Relaxed structures: Pnma YScO3(001) on Pm-3m KMgF3(110)

1 cell of YScO3(001) on 2 of KMgF3(110), with [100] along [1-10]; the film is strained by +0.1% and −2.2% in the plane and +0.9% along its normal. The learned potential PET-MAD placed the film on the substrate, for up to three pairs of terminations. DFT then relaxed up to 6 Å on each side of the interface, with the rest of the substrate held and the rest of the film rigid, and the same atoms of each slab alone.

The interface (42 F, 14 K, 14 Mg, 42 O, 14 Sc and 14 Y atoms), relaxed in r2SCAN+rVV10:
140
Lattice="0 5.5861 0 -7.9 0 0 0 0 51.2" pbc="T T F"
F -5.925 4.186 6.594
F -1.975 4.186 6.594
K -7.899 5.454 7.596
K -3.949 5.454 7.596
F -3.95 2.564 7.779
F 0 2.564 7.779
Mg -5.924 2.843 7.888
Mg -1.974 2.843 7.888
F -5.926 1.271 9.071
F -1.976 1.271 9.071
F -5.927 4.09 9.335
F -1.977 4.09 9.335
F -3.95 0.011 10.616
F 0 0.011 10.616
K -3.95 2.759 10.645
K 0 2.759 10.645
Mg -5.924 5.579 10.603
Mg -1.974 5.579 10.603
F -5.925 1.397 12.021
F -1.975 1.397 12.021
F -5.925 4.19 12.021
F -1.975 4.19 12.021
K -3.95 0 13.417
K 0 0 13.417
Mg -5.925 2.793 13.417
F -3.95 2.793 13.417
Mg -1.975 2.793 13.417
F 0 2.793 13.417
F -5.925 1.397 14.814
F -1.975 1.397 14.814
F -5.925 4.19 14.814
F -1.975 4.19 14.814
Mg -5.925 0 16.21
F -3.95 0 16.21
Mg -1.975 0 16.21
F 0 0 16.21
K -3.95 2.793 16.21
K 0 2.793 16.21
F -5.925 1.397 17.607
F -1.975 1.397 17.607
F -5.925 4.19 17.607
F -1.975 4.19 17.607
K -3.95 0 19.003
K 0 0 19.003
Mg -5.925 2.793 19.003
F -3.95 2.793 19.003
Mg -1.975 2.793 19.003
F 0 2.793 19.003
F -5.943 1.408 20.426
F -1.957 1.409 20.427
F -5.944 4.203 20.396
F -1.956 4.203 20.395
F -3.95 0.012 21.731
K -3.95 2.787 21.784
K -0.001 2.815 21.789
Mg -5.91 5.581 21.823
Mg -1.99 5.581 21.823
F 0 0.016 21.858
F -5.812 4.137 23.184
F -2.088 4.137 23.183
F -5.811 1.38 23.279
F -2.089 1.379 23.279
F 0 2.813 24.379
K 0 0.182 24.506
K -3.95 5.541 24.507
Mg -5.968 2.789 24.7
Mg -1.932 2.789 24.7
F -3.95 2.871 25.062
F -6.317 4.37 25.84
F -1.585 4.371 25.84
O -6.217 1.802 26.437
O -1.684 1.803 26.438
O -3.951 0.251 26.994
Y -7.899 2.998 27.342
Sc -5.908 0.035 27.485
Sc -1.992 0.036 27.485
Y -3.949 2.44 27.481
O -0.001 5.226 28.046
O -5.389 3.843 28.496
O -2.514 3.847 28.497
O -5.463 1.024 29.191
O -2.444 1.029 29.187
O -0.001 2.449 29.44
Y -3.951 5.213 30.046
Sc -5.921 2.773 30.179
Sc -1.979 2.774 30.177
Y -7.897 0.302 30.257
O -3.95 3.07 30.868
O -6.476 4.465 31.225
O -1.421 4.464 31.226
O -6.464 1.677 31.846
O -1.443 1.677 31.846
O -3.949 0.279 32.19
Y -0.003 3.09 32.797
Sc -5.923 5.553 32.896
Sc -1.972 5.554 32.897
Y -3.944 2.43 32.995
O -7.899 5.246 33.601
O -5.383 3.843 33.948
O -2.506 3.846 33.949
O -5.383 1.05 34.579
O -2.505 1.052 34.579
O -7.898 2.454 34.926
Y -3.943 5.223 35.532
Sc -5.923 2.76 35.631
Sc -1.974 2.759 35.63
Y -0.002 0.297 35.729
O -3.95 3.07 36.336
O -6.465 4.47 36.681
O -1.444 4.469 36.681
O -6.464 1.677 37.315
O -1.443 1.677 37.314
O -3.949 0.279 37.658
Y -0.003 3.09 38.265
Sc -5.923 5.553 38.364
Sc -1.972 5.554 38.365
Y -3.944 2.43 38.464
O -7.899 5.246 39.07
O -5.383 3.843 39.417
O -2.506 3.846 39.417
O -5.346 1.047 40.023
O -2.545 1.05 40.024
O -7.897 2.44 40.377
Y -3.945 5.209 40.988
Sc -5.942 2.719 41.084
Sc -1.951 2.721 41.086
Y 0 0.29 41.24
O -3.948 3.073 41.765
O -6.388 4.466 42.088
O -1.522 4.477 42.082
O -6.47 1.562 42.705
O -1.423 1.569 42.708
O -3.947 0.316 43.574
Y -7.893 2.987 43.814
Sc -5.977 5.358 43.831
Sc -1.914 5.359 43.835
Y -3.944 2.576 43.858
O -7.896 5.293 44.391
O -5.753 3.488 44.614
O -2.136 3.489 44.617

The strained slab of Pnma YScO3(001) alone (42 O, 14 Sc and 14 Y atoms), relaxed in r2SCAN+rVV10:
70
Lattice="0 5.5861 0 -7.9 0 0 0 0 32" pbc="T T F"
O -6.097 2.021 7.02
O -1.801 2.024 7.019
O -3.952 0.237 7.254
Sc -5.873 0.157 7.81
Sc -2.031 0.159 7.811
Y -3.947 2.523 7.797
Y -7.899 2.951 7.767
O -0.002 5.213 8.082
O -5.381 3.949 8.911
O -2.522 3.957 8.913
O -5.485 1.034 9.561
O -2.442 1.049 9.55
O -0.003 2.45 9.857
Y -3.954 5.226 10.397
Sc -5.906 2.799 10.545
Sc -1.996 2.801 10.544
Y -7.895 0.315 10.639
O -3.951 3.079 11.247
O -6.494 4.472 11.599
O -1.403 4.474 11.598
O -6.465 1.679 12.216
O -1.443 1.678 12.215
O -3.949 0.28 12.559
Y -0.003 3.091 13.166
Sc -5.923 5.555 13.266
Sc -1.972 5.555 13.266
Y -3.945 2.432 13.365
O 0 5.247 13.971
O -5.384 3.845 14.318
O -2.506 3.848 14.318
O -5.384 1.051 14.948
O -2.506 1.053 14.948
O -7.899 2.456 15.295
Y -3.943 5.224 15.901
Sc -5.924 2.762 16
Sc -1.975 2.76 16
Y -0.003 0.298 16.098
O -3.95 3.071 16.706
O -6.465 4.471 17.051
O -1.445 4.47 17.05
O -6.465 1.679 17.684
O -1.443 1.678 17.684
O -3.949 0.28 18.028
Y -0.003 3.091 18.634
Sc -5.923 5.555 18.734
Sc -1.972 5.555 18.735
Y -3.945 2.432 18.833
O 0 5.247 19.439
O -5.384 3.845 19.786
O -2.506 3.848 19.787
O -5.347 1.049 20.393
O -2.546 1.051 20.394
O -7.898 2.442 20.747
Y -3.945 5.21 21.357
Sc -5.942 2.72 21.454
Sc -1.952 2.722 21.456
Y 0 0.292 21.61
O -3.949 3.075 22.135
O -6.389 4.467 22.457
O -1.523 4.478 22.451
O -6.47 1.564 23.075
O -1.424 1.57 23.078
O -3.947 0.317 23.944
Y -3.945 2.577 24.227
Y -7.893 2.988 24.183
Sc -5.977 5.359 24.2
Sc -1.915 5.361 24.204
O -7.896 5.294 24.761
O -5.754 3.489 24.983
O -2.136 3.491 24.986
